Relaxed surfaces of CaBe2P2 (P-3m1)

Miller indices refer to the conventional cell with roughly a = 3.7 Å, c = 6.6 Å. A slab's termination, or an adsorbate's site, needn't be the most stable one. Unless it was free, the lattice is the bulk crystal's, which may come from another functional.

A (10-11) slab (10 Be, 5 Ca and 10 P atoms), relaxed in r2SCAN:
25
Lattice="3.7433 0 0 1.8716 7.3546 0 0 0 28.3415" pbc="T T F"
Be 1.872 1.793 8.034
P 3.743 0.759 8.186
Ca 3.743 5.976 8.302
P 1.872 3.818 8.472
Be 3.743 2.822 9.241
Be 3.743 0.341 10.434
P 3.743 6.663 11.098
Ca 1.872 4.502 11.26
P 3.743 2.337 11.423
Be 1.872 1.307 12.111
Be 3.743 6.258 13.323
P 1.872 5.235 14.023
Ca 3.743 3.068 14.171
P 1.872 0.9 14.319
Be 1.872 7.232 15.018
Be 1.872 4.829 16.231
P 3.743 3.799 16.918
Ca 1.872 1.633 17.082
P 1.872 6.827 17.243
Be 3.743 5.794 17.908
Be 3.743 3.314 19.101
P 1.872 2.318 19.869
Ca 3.743 0.16 20.039
P 3.743 5.377 20.156
Be 1.872 4.343 20.307

A (0001) slab (4 Be, 2 Ca and 4 P atoms), relaxed in r2SCAN:
10
Lattice="3.7433 0 0 -1.8716 3.2418 0 0 0 26.6075" pbc="T T F"
Be 1.872 1.081 7.767
P 0 2.161 8.001
Ca 0 0 10.004
P 1.872 1.081 11.881
Be 0 2.161 12.493
Be 1.872 1.081 14.114
P 0 2.161 14.726
Ca 0 0 16.603
P 1.872 1.081 18.607
Be 0 2.161 18.841
